Relaxed surfaces of RbGdHfO4 (P-421m)

Miller indices refer to the conventional cell with roughly a = 5.8 Å, c = 13.3 Å. A slab's termination, or an adsorbate's site, needn't be the most stable one. Unless it was free, the lattice is the bulk crystal's, which may come from another functional.

A (001) slab (4 Gd, 4 Hf, 16 O and 4 Rb atoms), relaxed in r2SCAN:
28
Lattice="5.7171 0 0 0 5.7171 0 0 0 26.9912" pbc="T T F"
Rb 4.211 1.353 7.941
Rb 1.506 4.365 7.941
O 1.273 1.586 8.455
O 4.444 4.132 8.454
Hf 1.384 1.474 10.341
Hf 4.332 4.243 10.341
O 2.859 0 10.425
O 0 0 10.848
O 2.859 2.859 10.849
O 0 2.858 11.088
Gd 4.116 1.257 12.21
Gd 1.601 4.46 12.21
O 1.82 1.038 12.739
O 3.897 4.679 12.739
O 4.679 1.821 14.252
O 1.038 3.896 14.253
Gd 1.257 1.601 14.781
Gd 4.459 4.116 14.781
O 2.859 0 15.904
O 0 0 16.143
O 2.859 2.858 16.143
Hf 4.243 1.385 16.65
O 0 2.859 16.566
Hf 1.473 4.332 16.65
O 4.132 1.273 18.537
O 1.586 4.444 18.537
Rb 1.353 1.506 19.05
Rb 4.365 4.211 19.05

A (211) slab (20 Gd, 20 Hf, 80 O and 20 Rb atoms), relaxed in r2SCAN with the first 52 atoms held:
140
Lattice="12.7839 0 0 -5.1135 13.7419 0 0 0 28.4881" pbc="T T F"
O 9.369 6.723 11.934
Gd 5.984 0.297 12.003
Hf 9.526 4.876 12.338
Hf 7.01 12.203 12.335
Gd 3.273 3.004 12.478
Rb 0.777 9.848 12.765
O 6.958 10.376 12.842
O -3.835 12.807 12.808
O 2.557 12.393 12.887
O 10.111 2.562 12.974
O -1.278 4.916 13.002
Gd 9.357 0.506 13.108
O 5.114 4.502 13.08
O 0.859 6.989 13.334
Rb 6.985 7.496 13.304
Hf -1.897 12.418 13.47
O 3.022 1.136 13.599
Hf 0.701 5.122 13.634
O -1.844 10.532 13.667
O 7.205 1.179 13.828
O 0.117 2.735 13.888
Rb 4.336 10.068 13.931
O 6.392 13.284 14.019
O 0 13.045 14.065
Gd 6.954 3.328 14.188
O 8.949 4.74 14.336
Rb -1.872 7.683 14.289
O 2.557 4.501 14.381
O 4.255 7.199 14.447
Gd 0.87 0.773 14.515
Hf 4.412 5.352 14.85
Hf 1.897 12.679 14.848
Gd 10.943 3.48 14.99
Rb 8.448 10.323 15.277
O 3.835 13.283 15.321
O 1.844 10.851 15.354
O -2.557 12.869 15.399
O 4.997 3.038 15.486
O 6.392 5.392 15.514
Gd 4.243 0.982 15.62
O 0 4.978 15.592
O 8.529 7.464 15.846
Rb 1.872 7.972 15.816
Hf 5.773 12.894 15.982
O 10.692 1.611 16.111
Hf 8.372 5.598 16.146
O 5.826 11.008 16.179
O 2.092 1.655 16.34
O 7.787 3.211 16.4
Rb -0.777 10.544 16.443
O 6.392 0.018 16.531
O 7.67 13.521 16.577
O 10.274 5.133 7.859
O 6.952 12.728 7.914
Rb 4.403 6.031 8.027
O 0.217 11.777 7.954
O 3.02 3.71 8.167
Gd 1.866 13.094 8.235
O 8.065 9.644 8.549
Hf 8.322 11.506 8.583
O 9.873 1.871 8.732
Hf 10.887 3.637 8.744
Rb 1.521 9.039 8.724
O 6.376 1.291 8.76
Rb 8.364 6.762 8.91
O -2.625 12.281 9.07
O 3.795 12.376 9.055
Gd 4.53 2.547 9.257
O 6.315 4.028 9.339
O -0.038 3.622 9.448
O 1.789 6.233 9.357
Gd 5.686 13.612 9.426
Hf 1.911 4.349 9.675
Hf -0.72 11.666 9.699
Gd 7.95 2.511 9.996
Rb 5.834 9.416 10.22
O -0.726 9.85 10.186
O 1.223 12.364 10.333
O 7.742 11.905 10.419
O 2.551 2.022 10.493
Rb -0.757 6.817 10.461
O 10.167 3.972 10.563
O 3.831 4.468 10.631
Gd 1.766 0.034 10.73
O 5.91 6.691 10.779
O 3.175 10.005 11.021
Hf 3.188 11.905 10.977
O 8.164 0.666 11.126
O 12.318 0.736 11.109
Hf 5.801 4.822 11.124
O 5.319 2.282 11.43
Rb -3.319 9.505 11.366
O 5.11 12.509 11.547
O -1.284 12.82 11.455
Gd -0.676 2.871 11.712
Rb 3.161 7.189 11.711
O 1.291 4.241 11.838
O 7.641 4.088 11.884
Gd 1.797 3.755 16.49
O 10.255 5.037 16.883
O 3.741 5.116 16.876
Gd 8.512 1.213 17.045
Rb 5.742 8.262 17.025
O -0.748 7.69 17.159
Gd 5.862 3.858 17.429
Hf -0.689 5.82 17.421
Hf -3.228 13.113 17.413
O -1.294 13.617 17.701
O -0.011 3.334 17.905
O 5.119 13.34 17.927
O 7.73 5.456 18.113
Rb 3.322 10.922 18.093
O -3.319 11.312 18.075
Gd 11.947 1.253 18.217
O 5.192 2.039 18.209
O 1.253 5.619 18.204
Rb 9.542 8.524 18.325
Hf 0.655 13.446 18.625
Hf 3.322 5.777 18.719
O 3.252 7.666 18.682
O 9.646 2.233 18.789
O 0.586 11.523 18.795
O 1.39 0.629 18.943
O 7.699 0.228 19.015
Gd 9.557 4.317 19.114
Gd 3.396 1.619 19.347
O 5.213 5.362 19.31
O -1.237 5.424 19.381
Rb 0.886 8.778 19.408
O 7.174 8.069 19.58
O 2.659 3.942 19.686
Rb 6.894 11.002 19.706
Gd 0.511 4.1 19.774
Hf 6.976 6.21 19.812
Hf 4.482 13.717 19.835
O 4.674 0.217 20.271
O 11.371 0.759 20.256
Rb -1.716 11.668 20.435
O 4.486 11.957 20.434
O 8.373 5.242 20.725

A (111) slab (12 Gd, 12 Hf, 48 O and 12 Rb atoms), relaxed in r2SCAN with the first 31 atoms held:
84
Lattice="8.0852 0 0 4.0426 14.0942 0 0 0 27.2205" pbc="T T F"
O 6.064 1.199 11.525
O 4.043 9.241 11.823
O 8.085 9.241 11.823
Gd 6.064 10.613 11.98
Rb 4.188 3.573 12.236
Rb 7.94 3.573 12.236
O 10.107 12.66 12.271
Gd 10.107 10.473 12.446
O 4.274 6.366 13.072
O 7.854 6.366 13.072
O 4.043 0.215 13.34
O 8.085 0.215 13.34
O 6.064 12.344 13.327
Hf 2.021 0.719 13.423
Hf 6.064 0.681 13.548
Hf 4.108 8.176 13.614
Hf 8.02 8.176 13.614
O 10.107 8.257 13.638
O 2.021 2.577 13.806
O 6.064 8.894 13.829
O 6.064 2.444 14.249
O 3.492 10.468 14.3
O 8.636 10.468 14.3
Rb 2.021 5.345 14.724
Gd 4.286 12.427 14.887
Gd 7.842 12.427 14.887
Rb 6.064 5.261 15.003
O 10.107 13.497 15.207
O 2.021 0.039 15.398
O 4.043 8.081 15.696
O 8.085 8.081 15.696
Rb 3.995 4.916 8.139
Rb 8.13 4.916 8.14
O 3.99 10.582 8.066
O 8.139 10.582 8.066
O 6.064 13.776 8.334
Gd 10.107 11.549 8.418
Gd 6.064 11.637 8.651
O 2.021 3.28 8.871
Hf 2.021 1.401 9.35
O 3.835 7.448 9.283
O 8.293 7.448 9.283
O 10.107 13.466 9.448
O 4.09 1.315 9.591
O 8.038 1.316 9.592
Hf 6.064 1.739 9.634
O 6.063 3.663 9.631
Hf 4.018 9.28 9.687
Hf 8.11 9.28 9.687
O 6.064 9.412 9.798
O 10.107 10.006 10.021
O 4.622 11.645 10.509
O 7.506 11.645 10.509
Rb 6.064 6.531 10.771
Gd 8.3 13.574 11.037
Gd 11.913 13.574 11.037
Rb 2.022 6.519 11.078
O 2.021 0.638 11.32
Gd 10.107 9.54 15.895
Rb 3.915 2.415 16.136
Rb 8.213 2.415 16.135
O 6.064 11.548 16.143
Gd 6.064 9.419 16.338
O 10.105 11.324 17.04
O 4.056 13.284 17.16
O 8.071 13.285 17.161
O 3.91 5.377 17.291
O 8.216 5.377 17.292
Hf 10.106 13.747 17.341
Hf 4.006 7.307 17.515
Hf 8.121 7.307 17.515
Hf 6.064 13.794 17.463
O 6.064 1.526 17.597
O 6.063 7.302 17.764
O 10.106 7.687 17.84
O 4.325 9.488 17.883
O 7.801 9.488 17.884
O 2.021 1.493 18.042
Rb 6.063 4.144 18.563
Gd 3.917 11.499 18.558
Gd 8.209 11.499 18.558
Rb 2.02 4.085 18.825
O 6.063 12.332 18.932
O 10.106 12.684 19.169

A (110) slab (12 Gd, 12 Hf, 48 O and 12 Rb atoms), relaxed in r2SCAN with the first 28 atoms held:
84
Lattice="8.0852 0 0 0 13.502 0 0 0 26.5575" pbc="T T F"
O 6.064 0.759 11.993
O 2.021 5.041 12.312
Gd 2.021 12.216 12.3
Rb 2.021 7.956 12.398
O 0 2.646 12.544
O 4.043 2.646 12.544
Hf 2.021 3.151 12.478
O 0 10.856 12.544
O 4.043 10.856 12.544
Hf 6.064 3.151 12.609
Rb 6.064 7.956 12.689
O 6.064 5.041 12.775
Gd 6.064 12.216 12.787
O 2.021 0.759 13.094
Gd 0.243 1.286 14.565
Gd 3.799 1.286 14.565
O 6.064 2.402 14.565
O 2.021 3.067 14.565
Rb 0.146 5.546 14.565
Rb 3.897 5.546 14.565
O 0.231 8.461 14.565
O 3.811 8.461 14.565
Hf 0.065 10.351 14.565
Hf 3.977 10.351 14.565
O 6.064 10.435 14.565
O 2.021 11.1 14.565
O 4.594 12.743 14.565
O 7.534 12.743 14.565
O 2.022 0.817 8.143
Rb 6.064 7.865 8.308
O 6.064 5.12 8.354
O 2.022 4.843 8.537
Rb 2.022 7.727 8.542
O 4.111 11.048 8.507
O 8.017 11.048 8.507
O 4.108 2.713 8.593
O 8.02 2.713 8.593
Hf 2.022 2.921 8.577
Hf 6.064 3.263 8.56
Gd 6.064 12.131 8.581
Gd 2.022 12.348 8.816
O 6.064 0.693 9.092
O 4.234 8.457 10.337
O 7.894 8.457 10.336
Rb 4.092 5.469 10.409
Rb 8.036 5.469 10.409
Gd 4.281 1.297 10.49
Gd 7.848 1.297 10.49
O 2.021 2.44 10.531
O 6.064 3.109 10.536
O 2.021 10.421 10.514
Hf 4.065 10.356 10.47
Hf 8.063 10.356 10.47
O 6.064 11.091 10.558
O 0.557 12.754 10.583
O 3.486 12.754 10.582
O 2.021 0.812 16.056
Gd 6.065 12.241 16.448
O 0.008 2.736 16.533
O 4.033 2.736 16.532
Rb 6.064 8.102 16.524
Hf 6.063 3.176 16.557
O 6.064 5.089 16.564
O 0.016 10.656 16.589
O 4.027 10.656 16.589
Hf 2.021 3.218 16.66
Rb 2.021 8.054 16.775
Gd 2.021 12.234 16.809
O 6.063 0.849 16.976
O 2.021 5.102 16.979
O 0.197 12.775 18.119
O 3.843 12.775 18.12
Gd 4.173 1.342 18.339
Gd 7.952 1.342 18.339
O 2.02 2.294 18.51
Hf 8.054 10.415 18.55
O 6.063 2.773 18.643
O 4.163 8.539 18.626
O 7.965 8.538 18.626
Hf 4.073 10.416 18.55
Rb 4.174 5.754 18.674
Rb 7.953 5.754 18.674
O 2.021 10.7 18.725
O 6.064 10.963 18.654

A (100) slab (8 Gd, 8 Hf, 32 O and 8 Rb atoms), relaxed in r2SCAN with the first 24 atoms held:
56
Lattice="5.7171 0 0 0 13.502 0 0 0 27.3342" pbc="T T F"
O 4.677 12.743 11.848
O 1.266 5.041 12.074
Rb 1.326 7.956 12.135
Gd 1.257 12.216 12.066
Hf 1.383 3.151 12.192
Rb 4.185 5.546 12.341
Hf 4.242 10.351 12.284
Gd 4.116 1.286 12.41
O 4.124 8.461 12.401
O 1.819 0.759 12.627
O 0 2.646 13.667
O 2.859 3.067 13.667
O 0 10.856 13.667
O 2.859 11.1 13.667
O 3.898 0.759 14.707
Gd 1.601 1.286 14.924
O 1.593 8.461 14.933
Rb 1.532 5.546 14.993
Hf 4.334 3.151 15.143
Hf 1.476 10.351 15.05
Rb 4.391 7.956 15.199
O 4.451 5.041 15.26
Gd 4.46 12.216 15.268
O 1.04 12.743 15.486
O 2.542 2.894 8.255
O 3.336 10.856 8.295
Rb 1.51 5.564 9.056
Rb 4.411 8.056 9.09
O 1.529 8.548 9.148
Hf 1.72 10.433 9.3
O 3.851 0.81 9.438
Gd 1.706 1.251 9.358
Hf 4.148 3.111 9.418
O 4.44 4.977 9.411
O 1.014 12.567 9.381
Gd 4.479 12.225 9.591
O 0.127 2.439 10.638
O 5.689 10.505 10.763
O 2.776 10.884 10.937
O 2.973 2.78 10.973
O 5.579 10.36 16.338
O 0.032 2.313 16.426
O 2.849 2.624 16.524
O 2.765 10.88 16.698
O 4.665 12.704 17.534
Gd 1.211 12.345 17.793
Gd 4.06 1.282 17.929
Hf 4.467 10.306 17.945
Hf 1.137 2.893 18.025
O 1.48 4.759 18.129
O 4.176 8.453 18.172
Rb 1.399 7.95 18.29
Rb 4.246 5.416 18.389
O 1.926 0.933 18.464
O 0.322 10.794 19.03
O 5.201 2.675 19.069

A (211) slab (20 Gd, 20 Hf, 80 O and 20 Rb atoms), relaxed in r2SCAN with the first 62 atoms held:
140
Lattice="12.7839 0 0 -5.1135 13.7419 0 0 0 29.8958" pbc="T T F"
Hf 1.856 4.401 12.232
Hf -0.66 11.728 12.23
Gd 8.386 2.529 12.372
Rb 5.891 9.372 12.659
O -0.712 9.9 12.736
O 1.278 12.332 12.703
O 7.67 11.918 12.781
O 2.44 2.086 12.868
O 3.835 4.441 12.896
Gd 1.687 0.03 13.002
O 10.227 4.027 12.974
O 5.972 6.513 13.228
Rb -0.685 7.021 13.199
Hf 3.217 11.942 13.364
O 8.135 0.66 13.493
Hf 5.815 4.646 13.529
O 3.269 10.056 13.561
O 12.319 0.703 13.722
O 5.23 2.259 13.782
Rb -3.334 9.593 13.825
O -1.278 12.809 13.913
O 5.114 12.569 13.959
Gd -0.716 2.853 14.082
O 1.278 4.265 14.23
Rb 3.242 7.207 14.183
O 7.67 4.025 14.276
O 9.369 6.723 14.341
Gd 5.984 0.297 14.409
Hf 9.526 4.876 14.744
Hf 7.01 12.203 14.742
Gd 3.273 3.004 14.885
Rb 0.777 9.848 15.172
O 6.958 10.376 15.248
O -3.835 12.807 15.215
O 2.557 12.393 15.293
O 10.111 2.562 15.381
O -1.278 4.916 15.408
Gd 9.357 0.506 15.514
O 5.114 4.502 15.486
O 0.859 6.989 15.741
Rb 6.985 7.496 15.711
Hf -1.897 12.418 15.876
O 3.022 1.136 16.005
Hf 0.701 5.122 16.041
O -1.844 10.532 16.073
O 7.205 1.179 16.234
O 0.117 2.735 16.294
Rb 4.336 10.068 16.337
O 6.392 13.284 16.426
O 0 13.045 16.471
Gd 6.954 3.328 16.594
O 8.949 4.74 16.742
Rb -1.872 7.683 16.695
O 2.557 4.501 16.788
Gd 0.87 0.773 16.922
O 4.255 7.199 16.853
Hf 4.412 5.352 17.256
Hf 1.897 12.679 17.254
Gd 10.943 3.48 17.397
Rb 8.448 10.323 17.684
O 3.835 13.283 17.727
O 1.844 10.851 17.76
O 7.873 3.049 8.126
Rb 6.625 8.453 8.614
O 3.616 13.252 8.811
Gd 9.254 1.748 9.11
O 11.525 3.062 9.343
O 6.633 5.804 9.317
O 4.275 9.846 9.429
Hf 4.552 11.709 9.639
Hf 7.168 4.012 9.675
Gd 0.613 2.253 10.121
Rb -1.635 8.975 10.113
O 6.438 12.106 10.085
O 0.263 11.465 10.406
O 7.433 1.703 10.455
O 2.487 3.414 10.49
O 8.931 4.08 10.524
Rb 4.21 6.259 10.477
O 8.331 9.736 10.646
Gd 1.547 13.247 10.555
O -1.697 6.098 10.773
Hf 10.919 4.239 10.943
Hf 8.303 11.621 10.922
O 0.485 0.234 10.993
Rb 1.875 9.206 11.123
O 10.195 1.687 11.31
O 4.797 0.302 11.373
O 3.866 12.236 11.414
O -2.636 12.022 11.541
O 6.253 3.837 11.616
Rb 8.383 6.781 11.555
Gd 4.363 2.355 11.653
O -0.04 3.522 11.828
O 1.749 6.252 11.872
Gd 5.972 13.627 11.972
O -2.584 12.87 17.779
O 4.929 3.009 17.944
Gd 4.198 0.911 18.022
O 0.022 5.238 17.989
O 6.381 5.313 17.957
Rb 1.942 7.961 18.313
O 10.712 1.638 18.418
Hf 5.768 12.821 18.407
Hf 8.394 5.403 18.565
O 8.407 7.312 18.595
O 5.741 10.949 18.605
O 7.737 13.428 18.832
O 6.354 0.092 18.872
O 2.144 1.666 18.949
Gd 1.847 3.876 19.027
O 7.755 3.32 19.074
O 3.569 5.568 19.07
Rb -0.627 10.579 19.117
O 10.253 4.98 19.265
Gd 8.595 1.166 19.408
Rb 5.688 8.109 19.41
Hf -0.621 5.617 19.834
Hf -3.244 12.869 19.776
O -0.202 3.42 20.011
O -0.915 7.516 19.98
Gd 5.585 3.676 20.098
O -3.261 11.034 20.137
O -1.319 13.537 20.164
O 5.3 13.589 20.235
Gd 12.144 1.296 20.306
O 1.268 5.667 20.636
Hf 0.831 13.55 20.845
O 3.19 3.674 20.854
Rb 9.46 8.457 20.874
Hf 3.364 5.953 20.983
O 3.308 7.86 21.047
Rb 3.709 11.328 21.012
O 7.771 0.382 21.206
O 5.298 5.485 21.243
O 1.168 0.339 21.312
Gd 3.017 1.622 21.336
O 5.207 1.752 21.297
O 0.863 11.699 21.32
Rb 0.892 8.838 21.808
